Relaxed point defects in SiGe2O6 (P42/mnm)

Each is one defect in a periodic cell, named by the atoms that it adds and removes. Nearby atoms may have rearranged, and its site needn't be the most stable one. Unless it was free, the lattice is the bulk crystal's, which may come from another functional.

Si in place of one O atom (Ge20O59Si11, charge +5, atomic moments summing to 0.5 μB), loosely relaxed in r2SCAN:
90
Lattice="0 4.3353 8.4087 8.6705 -4.3353 0 4.3353 8.6705 0" pbc="T T T"
O 3.118 -1.277 0.015
O 7.409 -1.341 0.002
Ge 6.504 -2.237 1.346
O 5.235 -0.807 1.344
O 3.489 0.826 1.328
O 7.804 0.789 1.292
Ge 10.844 2.146 1.349
Ge 2.208 2.218 1.303
O 5.181 3.543 1.325
O 9.535 3.495 1.321
O 7.85 5.103 1.322
O 3.519 5.151 1.322
O 5.238 7.839 1.294
O 9.477 -0.854 1.37
Ge 6.48 2.183 1.371
O 12.202 5.107 1.357
Ge 6.588 6.471 1.393
Ge 4.345 0.015 2.746
Ge 8.673 0.167 2.727
Ge 4.335 8.453 2.729
O 5.65 1.357 2.848
O 10.025 1.358 2.839
O 2.975 2.925 2.835
Ge 8.65 4.255 2.777
Ge 4.402 4.402 2.778
O 9.973 5.678 2.819
O 3.008 7.258 2.842
O 7.328 2.943 2.853
O 5.716 5.712 2.858
O 7.399 7.311 2.851
O 7.488 -1.523 3.03
O 0.919 3.502 4.142
O 3.422 0.84 4.181
O 7.753 0.852 4.182
Si 6.451 2.178 4.183
O 9.594 3.445 4.182
O 5.194 3.455 4.184
O 12.139 5.078 4.205
O 3.436 5.176 4.178
O 7.822 5.184 4.185
Si 2.175 6.481 4.172
Si 6.601 6.478 4.186
Si 10.475 6.515 4.166
O 5.316 7.817 4.168
O 9.557 7.862 4.187
Si 2.539 2.224 4.273
Si 12.944 6.516 4.318
O 5.555 10.165 5.295
O 11.815 7.202 5.425
O 5.641 1.347 5.523
O 10.033 1.359 5.514
O 7.325 2.937 5.517
O 5.705 5.729 5.515
O 9.99 5.681 5.533
O 3.014 7.252 5.512
O 7.392 7.303 5.528
O 3.066 3.009 5.606
Ge 8.651 4.256 5.585
Ge 4.405 4.413 5.599
Ge 4.369 8.419 5.637
Ge 8.672 8.667 5.635
Ge 8.656 0.224 5.653
Ge 6.452 2.185 6.997
O 0.834 3.548 7.006
O 9.514 3.476 7.042
O 7.848 5.093 7.045
Ge 10.849 6.423 7.02
Ge 2.187 6.487 7.004
Ge 6.581 6.466 7.007
O 9.557 7.836 7.038
O 3.568 9.458 6.993
O 7.801 9.478 7.043
O 7.793 0.817 7.095
O 5.197 3.555 7.053
O 3.519 5.162 7.056
O 5.256 7.853 7.081
Ge 6.544 10.915 7.072
Si 8.662 4.28 8.373
Si 4.378 4.355 8.389
O 1.273 5.621 8.397
O 5.614 5.641 8.392
O 9.962 5.562 8.392
O 7.44 7.348 8.395
O 11.767 7.339 8.368
O 3.081 7.41 8.364
Si 8.683 8.635 8.397
Si 4.376 8.695 8.397
O 9.926 9.944 8.383
O 5.625 9.998 8.383
Si 4.346 12.986 8.391

Ge in place of one O atom (Ge21O59Si10, charge +2), loosely relaxed in r2SCAN:
90
Lattice="0 4.3353 8.4087 8.6705 -4.3353 0 4.3353 8.6705 0" pbc="T T T"
O 5.597 1.323 0.027
O 3.046 3.088 0.007
O 7.383 3.078 0.018
O 11.689 3.088 0.012
Si 4.345 4.355 0.01
O 5.205 7.712 1.11
O 9.477 -0.75 1.318
O 7.808 0.847 1.336
O 9.499 3.518 1.339
O 3.507 5.188 1.348
O 12.175 5.25 1.253
Ge 6.622 6.473 1.338
Ge 6.423 -2.15 1.351
O 5.145 -0.784 1.357
O 3.462 0.839 1.354
Ge 10.79 2.15 1.372
Ge 2.158 2.23 1.378
Ge 6.487 2.202 1.411
O 5.155 3.555 1.371
O 7.873 5.149 1.361
O 7.439 -1.438 2.844
Ge 4.317 0.051 2.802
Ge 8.658 0.091 2.785
Ge 8.707 4.312 2.812
Ge 4.312 4.355 2.817
Ge 4.635 7.78 2.83
Ge 4.544 9.988 2.781
O 9.992 1.347 2.875
O 5.647 1.387 2.873
O 2.969 3.001 2.893
O 7.331 3.002 2.87
O 10.012 5.709 2.869
O 5.573 5.866 2.863
O 2.927 7.267 2.881
O 7.294 7.36 2.877
O 3.371 0.911 4.182
O 7.754 0.877 4.191
Si 6.487 2.2 4.199
Si 10.791 2.154 4.24
O 0.884 3.435 4.182
O 5.226 3.509 4.192
O 9.552 3.454 4.217
O 3.456 5.247 4.229
O 7.794 5.212 4.175
O 9.551 7.834 4.177
Si 2.289 2.311 4.323
O 12.106 5.347 4.305
Si 6.62 6.473 4.3
Si 10.766 6.527 4.253
O 5.298 7.632 4.496
O 10 1.333 5.545
O 5.643 1.388 5.525
O 7.319 3.001 5.53
O 2.955 7.364 5.543
O 5.699 10.057 5.515
Ge 8.635 0.01 5.596
O 3.04 3.058 5.607
Ge 8.658 4.334 5.62
Ge 4.387 4.394 5.63
O 5.795 5.603 5.593
O 9.97 5.703 5.561
O 7.426 7.299 5.587
O 11.597 7.393 5.553
Ge 4.311 8.705 5.643
Ge 8.676 8.7 5.614
Ge 6.492 2.194 6.999
O 0.801 3.51 7.031
Ge 2.16 6.524 7.011
Ge 6.508 6.527 7.045
Ge 10.823 6.534 7.019
Ge 6.491 10.853 7.024
O 7.829 0.847 7.05
O 5.172 3.546 7.085
O 9.474 3.512 7.074
O 3.528 5.209 7.073
O 7.84 5.171 7.081
O 5.146 7.855 7.086
O 9.495 7.876 7.076
O 3.522 9.542 7.094
O 7.834 9.507 7.06
Si 8.653 0.016 8.365
O 3.105 3.058 8.381
O 7.349 3.09 8.403
Si 4.338 4.377 8.403
Si 8.633 4.353 8.393
O 1.281 5.621 8.385
O 9.931 5.631 8.394
Si 8.667 8.668 8.394
O 5.676 9.903 8.398
O 9.916 9.97 8.387

Ge in place of one O atom (Ge21O59Si10, charge +4), loosely relaxed in r2SCAN:
90
Lattice="0 4.3353 8.4087 8.6705 -4.3353 0 4.3353 8.6705 0" pbc="T T T"
O 7.348 -1.265 -0.001
O 3.013 -1.246 0.001
O 5.67 1.355 0
O 7.405 3.072 0
O 5.621 5.644 0.003
O 5.172 7.928 1.234
O 5.167 -0.795 1.343
O 9.436 -0.841 1.321
O 3.483 0.828 1.271
O 5.16 3.54 1.337
O 9.498 3.488 1.344
O 7.885 5.149 1.329
O 3.496 5.15 1.338
O 12.178 5.166 1.301
Ge 6.48 -2.155 1.402
O 7.826 0.832 1.351
Ge 10.752 2.08 1.425
Ge 6.535 2.225 1.421
Ge 6.551 6.377 1.437
Ge 2.198 2.405 1.487
Ge 4.337 0.004 2.834
Ge 8.612 0.001 2.824
O 1.367 1.377 2.822
O 5.651 1.369 2.848
Ge 8.699 4.326 2.817
Ge 4.359 4.375 2.816
O 2.998 7.318 2.82
O 7.311 7.351 2.826
Ge 4.323 8.701 2.816
O 7.323 -1.351 2.857
O 9.995 1.305 2.893
O 3.02 3.046 2.925
O 7.328 3.008 2.884
O 5.654 5.718 2.87
O 10.02 5.677 2.854
O 3.444 0.902 4.207
O 7.763 0.89 4.218
Si 2.171 2.186 4.222
Si 6.483 2.179 4.205
Si 10.843 2.171 4.179
O 9.554 3.435 4.211
O 0.876 3.457 4.217
O 5.221 3.471 4.208
O 3.448 5.24 4.216
O 7.765 5.235 4.18
O 12.136 5.245 4.192
Si 6.5 6.531 4.211
Si 10.843 6.506 4.196
O 5.234 7.826 4.179
O 9.564 7.787 4.197
O 5.668 1.356 5.55
O 7.317 2.984 5.547
O 9.996 5.644 5.504
O 3.025 7.369 5.486
O 7.333 7.357 5.523
O 5.666 10.036 5.539
Ge 8.656 0.023 5.585
O 10.038 1.358 5.587
O 2.974 3.013 5.587
Ge 4.342 4.345 5.58
Ge 8.609 4.339 5.573
O 5.655 5.72 5.558
O 11.666 7.315 5.575
Ge 4.355 8.699 5.588
Ge 8.701 8.669 5.593
Ge 2.184 6.736 6.918
Ge 6.485 2.182 7.002
Ge 10.753 6.415 6.968
Ge 6.538 6.562 6.989
Ge 6.546 10.712 6.979
O 7.844 0.829 7.102
O 5.172 3.542 7.064
O 9.429 3.495 7.082
O 3.493 5.159 7.139
O 7.824 5.169 7.051
O 9.498 7.826 7.059
O 5.165 7.877 7.069
O 3.501 9.487 7.063
O 7.882 9.486 7.08
O 0.837 3.586 7.169
Si 4.614 4.412 8.408
Si 8.599 4.359 8.405
Ge 2.004 4.642 8.404
O 9.905 5.563 8.403
O 11.604 7.256 8.403
O 3.041 7.422 8.404
Si 12.579 8.512 8.407
Si 8.701 8.633 8.408
Si 4.356 8.705 8.406
O 9.964 9.944 8.406

Ge in place of one O atom (Ge21O59Si10, charge -2), loosely relaxed in r2SCAN:
90
Lattice="0 4.3353 8.4087 8.6705 -4.3353 0 4.3353 8.6705 0" pbc="T T T"
O 3.075 -1.303 0.011
O 7.427 -1.318 0.001
O 7.423 3.02 0.001
Si 4.36 4.32 0.003
O 5.626 5.594 0.03
O 9.711 -0.575 1.086
O 12.021 5.049 1.185
O 5.154 -0.848 1.317
O 3.571 0.791 1.314
O 7.844 0.776 1.338
Ge 2.22 2.167 1.308
O 5.216 3.515 1.335
O 9.505 3.515 1.324
O 3.514 5.13 1.324
O 7.828 5.129 1.338
O 5.153 7.781 1.25
Ge 6.474 -2.211 1.384
Ge 6.538 2.12 1.403
Ge 10.793 2.095 1.355
Ge 6.52 6.491 1.403
Ge 4.273 8.455 2.746
Ge 8.79 -0.209 2.763
Ge 4.354 -0.005 2.799
Ge 4.379 4.329 2.817
Ge 8.663 4.304 2.795
O 2.961 7.242 2.846
O 7.068 -1.307 2.867
O 5.679 1.342 2.872
O 9.998 1.327 2.855
Ge 0.781 1.779 2.917
O 3.147 3.021 2.932
O 7.35 2.96 2.861
O 9.949 5.637 2.857
O 5.668 5.704 2.87
O 7.313 7.333 2.868
O 7.801 0.836 4.167
O 3.468 0.868 4.215
Si 6.548 2.122 4.202
O 5.315 3.48 4.228
O 9.568 3.463 4.187
O 3.471 5.224 4.238
O 7.754 5.199 4.191
Si 2.146 6.465 4.212
Si 6.506 6.506 4.226
Si 10.757 6.483 4.208
O 9.495 7.771 4.224
Si 2.324 2.263 4.336
O 11.954 5.191 4.338
O 5.215 7.727 4.261
O 1.202 3.699 4.488
O 5.684 1.351 5.537
O 7.373 2.947 5.538
O 3.02 7.312 5.53
O 11.656 7.331 5.51
Ge 8.67 0.034 5.596
O 9.953 1.463 5.558
Ge 4.389 4.343 5.614
Ge 8.667 4.332 5.584
O 5.701 5.673 5.561
O 9.915 5.742 5.562
O 7.339 7.312 5.555
Ge 4.338 8.703 5.603
Ge 8.664 8.681 5.615
O 3.172 2.913 5.663
O 5.718 10.011 5.656
O 7.791 0.78 7.037
Ge 6.516 2.165 7.012
O 9.523 3.573 7.026
O 7.794 5.128 7.048
Ge 2.173 6.525 6.979
Ge 6.504 6.513 7.018
Ge 10.858 6.527 6.978
O 0.806 3.494 7.074
O 5.226 3.538 7.085
O 3.527 5.134 7.062
O 5.187 7.858 7.069
O 9.522 7.895 7.056
O 3.499 9.472 7.088
O 7.822 9.456 7.092
Ge 6.49 10.837 7.067
O 1.257 5.603 8.267
O 9.874 5.744 8.319
Si 8.658 -0.001 8.365
Si 4.361 4.325 8.402
Si 8.675 4.378 8.362
O 5.623 5.626 8.408
O 3.152 7.33 8.355
O 11.733 7.331 8.388
Si 8.677 8.662 8.399
O 9.884 9.989 8.379

Ge in place of one O atom (Ge21O59Si10, charge +3, atomic moments summing to 0.8 μB), loosely relaxed in r2SCAN:
90
Lattice="0 4.3353 8.4087 8.6705 -4.3353 0 4.3353 8.6705 0" pbc="T T T"
O 7.357 -1.275 0.004
O 5.592 1.334 0.025
O 7.389 3.068 0.018
O 11.708 3.072 0.025
Si 4.357 4.372 0.008
O 5.659 5.614 0.012
O 5.251 7.802 1.168
O 9.478 -0.794 1.342
O 7.811 0.828 1.335
Ge 2.204 2.231 1.339
O 9.499 3.515 1.338
O 12.163 5.218 1.294
Ge 6.654 6.482 1.341
Ge 6.399 -2.159 1.35
O 5.154 -0.774 1.355
O 3.463 0.836 1.355
Ge 10.771 2.141 1.362
Ge 6.49 2.198 1.409
O 5.159 3.563 1.37
O 7.867 5.135 1.362
O 3.5 5.186 1.356
O 7.441 -1.45 2.848
Ge 4.328 0.053 2.807
Ge 8.659 0.103 2.792
Ge 0.148 1.427 2.791
Ge 4.297 4.335 2.813
Ge 8.701 4.3 2.815
Ge 4.604 7.673 2.818
O 9.992 1.347 2.874
O 5.646 1.391 2.873
O 2.947 2.964 2.885
O 7.337 2.987 2.87
O 11.569 2.954 2.877
O 9.995 5.709 2.873
O 5.553 5.898 2.862
O 7.332 7.343 2.876
O 3.37 0.902 4.189
O 7.751 0.864 4.198
Si 10.777 2.15 4.244
Si 6.487 2.196 4.201
O 0.879 3.415 4.174
O 9.55 3.449 4.222
O 5.225 3.518 4.186
O 3.447 5.245 4.211
O 7.779 5.197 4.178
O 9.564 7.837 4.183
Si 2.294 2.292 4.339
O 12.099 5.293 4.268
Si 6.647 6.487 4.294
Si 10.744 6.518 4.257
O 5.356 7.758 4.422
O 9.999 1.324 5.546
O 5.637 1.39 5.525
O 7.316 2.994 5.529
O 2.98 7.351 5.531
O 11.615 7.355 5.548
O 5.69 10.075 5.531
Ge 8.631 -0.004 5.605
O 3.045 3.062 5.606
Ge 8.65 4.326 5.622
Ge 4.387 4.405 5.624
O 5.75 5.673 5.567
O 9.968 5.693 5.562
O 7.436 7.298 5.588
Ge 4.316 8.715 5.646
Ge 8.68 8.702 5.62
Ge 6.488 2.194 6.996
Ge 2.164 6.524 7
Ge 6.51 6.528 7.042
Ge 10.824 6.527 7.022
Ge 6.497 10.862 7.031
O 7.819 0.838 7.055
O 0.809 3.523 7.051
O 9.475 3.504 7.071
O 5.187 3.565 7.076
O 3.524 5.209 7.072
O 7.822 5.152 7.08
O 5.168 7.881 7.08
O 9.505 7.873 7.078
O 3.522 9.543 7.091
O 7.825 9.499 7.065
Si 8.647 0.029 8.371
O 3.118 3.063 8.382
Si 8.627 4.33 8.393
Si 4.348 4.383 8.397
O 1.275 5.643 8.395
O 9.927 5.611 8.393
O 3.063 7.433 8.397
Si 8.665 8.66 8.394
O 9.906 9.969 8.385

Ge in place of one O atom (Ge21O59Si10, charge +1, atomic moments summing to 0.7 μB), loosely relaxed in r2SCAN:
90
Lattice="0 4.3353 8.4087 8.6705 -4.3353 0 4.3353 8.6705 0" pbc="T T T"
O 5.604 1.315 0.022
O 3.042 3.073 0.005
O 7.38 3.084 0.014
O 11.685 3.097 0.012
Si 4.335 4.347 0.012
O 5.193 7.691 1.101
O 9.477 -0.706 1.311
O 3.5 0.818 1.334
O 7.798 0.865 1.34
O 9.498 3.523 1.339
O 3.495 5.182 1.345
O 12.222 5.259 1.278
Ge 6.607 6.46 1.343
Ge 6.478 -2.164 1.369
O 5.168 -0.806 1.358
Ge 2.136 2.19 1.358
Ge 6.482 2.205 1.412
Ge 10.79 2.155 1.368
O 5.144 3.547 1.369
O 7.874 5.151 1.358
Ge 4.325 0.038 2.8
Ge 8.655 0.096 2.792
Ge 0.404 1.343 2.838
Ge 4.277 4.329 2.819
Ge 8.707 4.323 2.81
Ge 4.634 7.792 2.819
O 7.442 -1.416 2.858
O 5.643 1.392 2.874
O 9.983 1.374 2.869
O 2.964 2.995 2.899
O 7.324 3.018 2.87
O 10.023 5.703 2.871
O 5.569 5.844 2.862
O 2.938 7.268 2.876
O 7.291 7.348 2.875
O 3.382 0.886 4.192
O 7.739 0.905 4.192
Si 6.484 2.204 4.2
Si 10.79 2.161 4.236
O 0.881 3.536 4.22
O 5.222 3.507 4.193
O 9.554 3.466 4.213
O 3.443 5.246 4.229
O 7.792 5.215 4.18
Si 10.798 6.518 4.243
O 9.561 7.822 4.18
Si 2.2 2.268 4.293
O 12.114 5.327 4.294
Si 6.602 6.463 4.3
O 5.282 7.613 4.493
O 5.644 1.392 5.529
O 9.987 1.367 5.542
O 7.317 3.012 5.535
O 2.96 7.368 5.538
Ge 8.629 0.033 5.6
O 3.013 3.03 5.581
Ge 8.662 4.342 5.623
Ge 4.361 4.37 5.624
O 5.781 5.591 5.595
O 9.976 5.707 5.556
O 7.414 7.294 5.586
O 11.607 7.388 5.553
Ge 4.311 8.713 5.644
Ge 8.671 8.702 5.605
O 5.682 10.042 5.586
O 7.81 0.848 7.049
Ge 6.49 2.197 7.004
O 0.787 3.51 7.032
Ge 2.164 6.528 6.997
Ge 6.501 6.523 7.042
Ge 10.827 6.541 7.014
Ge 6.486 10.857 7.028
O 5.163 3.532 7.083
O 9.483 3.532 7.074
O 3.53 5.195 7.067
O 7.84 5.178 7.082
O 5.134 7.843 7.089
O 9.495 7.879 7.069
O 3.506 9.531 7.103
O 7.844 9.509 7.064
O 1.278 5.606 8.309
Si 8.661 0.032 8.367
O 3.101 3.049 8.387
O 7.358 3.094 8.398
Si 4.349 4.363 8.407
Si 8.634 4.365 8.399
O 9.923 5.653 8.387
Si 8.673 8.675 8.391
O 5.673 9.89 8.404
O 9.932 9.968 8.4

Ge in place of one O atom (Ge21O59Si10, charge -1, atomic moments summing to 0.7 μB), loosely relaxed in r2SCAN:
90
Lattice="0 4.3353 8.4087 8.6705 -4.3353 0 4.3353 8.6705 0" pbc="T T T"
O 3.082 -1.297 0
O 7.397 3.073 -0.001
Si 4.346 4.334 0
O 5.659 5.56 0.014
O 12.081 5.055 1.181
O 5.142 7.695 1.183
O 5.206 -0.858 1.335
O 9.505 -0.65 1.283
O 3.602 0.785 1.309
O 7.794 0.864 1.331
Ge 2.24 2.134 1.319
Ge 10.795 2.125 1.349
O 5.167 3.524 1.334
O 9.504 3.517 1.326
O 3.507 5.156 1.333
O 7.872 5.156 1.345
Ge 6.543 -2.225 1.383
Ge 6.492 2.191 1.398
Ge 6.551 6.469 1.39
Ge 4.362 8.268 2.735
Ge 4.387 -0.019 2.792
Ge 8.656 0.048 2.785
Ge 4.35 4.349 2.818
Ge 8.693 4.326 2.804
O 7.309 -1.337 2.862
O 5.664 1.378 2.867
O 9.98 1.382 2.855
Ge 0.853 1.571 2.918
O 3.122 3.022 2.933
O 7.324 3.019 2.861
O 5.685 5.692 2.865
O 10.028 5.661 2.863
O 2.935 7.25 2.853
O 7.312 7.346 2.867
O 3.524 0.858 4.225
O 7.736 0.922 4.181
Si 10.807 2.146 4.226
Si 6.5 2.191 4.204
O 5.269 3.491 4.229
O 9.559 3.461 4.206
O 0.904 3.629 4.235
O 3.462 5.246 4.229
O 7.796 5.223 4.192
Si 6.535 6.483 4.234
Si 10.839 6.473 4.22
O 9.571 7.769 4.196
Si 2.384 2.188 4.31
O 12.024 5.209 4.346
O 5.204 7.636 4.314
O 5.675 1.369 5.54
O 9.98 1.378 5.536
O 7.341 2.998 5.545
O 2.98 7.323 5.542
O 11.632 7.348 5.535
Ge 8.632 0.027 5.577
O 3.057 3.009 5.615
Ge 8.668 4.339 5.611
Ge 4.373 4.372 5.619
O 5.746 5.635 5.572
O 9.947 5.716 5.559
O 7.36 7.316 5.553
Ge 4.341 8.691 5.613
Ge 8.71 8.654 5.617
O 5.739 9.991 5.641
O 7.802 0.806 7.021
Ge 6.507 2.173 7.007
O 0.793 3.485 7.027
Ge 2.156 6.505 6.98
Ge 6.515 6.521 7.02
Ge 10.845 6.496 6.989
O 5.192 3.522 7.076
O 9.496 3.537 7.065
O 3.539 5.162 7.073
O 7.828 5.158 7.073
O 5.152 7.828 7.073
O 9.513 7.858 7.073
O 3.512 9.482 7.091
O 7.863 9.489 7.071
Ge 6.493 10.834 7.052
Si 8.655 -0.002 8.341
O 1.267 5.576 8.27
O 7.404 3.045 8.401
Si 4.385 4.321 8.403
Si 8.647 4.361 8.399
O 5.631 5.631 8.404
O 9.911 5.654 8.361
O 11.709 7.343 8.375
O 3.07 7.379 8.379
Si 8.685 8.681 8.395
O 9.918 9.978 8.386
